Relaxed structures: FrCuAs

Films of FrCuAs were cut with (010) or (110) faces. Each has the bulk's composition, and bare surfaces. Indices refer to the conventional cell of the ordered crystal (C2/m). The in-plane lattice was held at the bulk's, and all atoms relaxed.

FrCuAs (C2/m), relaxed in PBEsol:
{"group": "C2/m", "cell": {"a": 14.002, "b": 4.144, "c": 6.736, "beta": 108.32}, "sites": [["As", "4i", 0.1372, 0.5, 0.8073], ["Cu", "4i", 0.2105, 0, 0.9055], ["Fr", "4i", 0.0966, 0, 0.3053]]}

The (010) surface of FrCuAs (C2/m), 8.3 Å film, relaxed in r2SCAN:
24
Lattice="13.7971 -0.0117 0 -1.197 6.7857 0 0 0 19.2162" pbc="T T F"
As 1.951 2.125 6.278
As 10.649 4.65 6.278
Fr 8.024 1.904 6.365
Fr 4.576 4.87 6.365
Cu 3.993 1.349 6.659
Cu 8.607 5.425 6.659
Fr 12.264 1.486 7.924
Fr 0.336 5.288 7.924
Cu 2.504 2.003 8.551
Cu 10.096 4.771 8.551
As 4.915 1.254 8.681
As 7.685 5.52 8.681
As 1.385 2.133 10.535
As 11.215 4.641 10.535
Cu 3.796 1.384 10.666
Cu 8.804 5.39 10.666
Fr 7.833 1.889 11.292
Fr 4.767 4.885 11.292
Cu 2.307 2.038 12.557
Cu 10.293 4.736 12.557
As 4.349 1.263 12.938
Fr 12.073 1.471 12.851
Fr 0.527 5.303 12.851
As 8.251 5.512 12.938

The (010) surface of FrCuAs (C2/m), 8.3 Å film, relaxed in PBEsol:
24
Lattice="13.4947 0.0001 0 -1.1651 6.6336 0 0 0 19.2162" pbc="T T F"
As 2.019 1.975 6.25
As 10.311 4.659 6.25
Fr 7.95 1.732 6.367
Fr 4.38 4.901 6.367
Cu 4.134 1.499 6.756
Cu 8.195 5.135 6.756
Fr 12.05 1.492 7.703
Fr 0.28 5.142 7.703
Cu 2.485 1.883 8.55
Cu 9.844 4.75 8.55
As 4.985 1.8 8.808
As 7.344 4.834 8.808
As 1.18 1.517 10.408
As 11.15 5.116 10.408
Cu 3.679 1.434 10.667
Cu 8.65 5.2 10.667
Fr 7.61 1.825 11.513
Fr 4.72 4.809 11.513
Cu 2.03 1.818 12.46
Cu 10.299 4.816 12.46
Fr 11.71 1.584 12.85
Fr 0.62 5.049 12.85
As 4.146 1.342 12.966
As 8.183 5.292 12.966

The (110) surface of FrCuAs (C2/m), 11.9 Å film, relaxed in r2SCAN:
18
Lattice="6.8905 0.0049 0 -2.2462 7.1056 0 0 0 23.7836" pbc="T T F"
As 4.804 1.513 6.513
Fr 2.916 4.698 7.005
Cu -0.416 2.787 7.257
Fr -0.607 7.104 8.072
Cu 5.092 1.431 8.826
As -0.569 3.434 9.417
As 2.775 6.913 10.47
Cu 6.18 1.827 11.062
Fr 2.941 3.309 11.424
Fr -0.546 5.867 12.36
Cu 5.351 0.249 12.721
As -0.38 2.263 13.313
As 2.964 5.743 14.366
Cu 6.439 0.645 14.957
Fr 3.002 2.072 15.711
Cu 2.81 6.389 16.526
Fr -0.521 4.479 16.779
As -0.163 0.559 17.27

The (110) surface of FrCuAs (C2/m), 11.9 Å film, relaxed in PBEsol:
18
Lattice="6.7352 0 0 -2.2005 6.9612 0 0 0 23.7836" pbc="T T F"
As 4.726 1.508 6.543
Fr 2.854 4.62 7.09
Cu -0.379 2.838 7.298
Fr 1.609 0.054 8.094
Cu 4.985 1.418 8.845
As -0.578 3.451 9.46
As 2.729 6.732 10.459
Cu 6.041 1.81 11.072
Fr 2.864 3.222 11.441
Fr -0.53 5.765 12.342
Cu 5.229 0.216 12.712
As -0.394 2.254 13.324
As 2.912 5.535 14.324
Cu 6.285 0.607 14.939
Fr 2.925 1.971 15.689
Cu 2.713 6.148 16.486
Fr -0.52 4.367 16.694
As 6.544 0.517 17.241
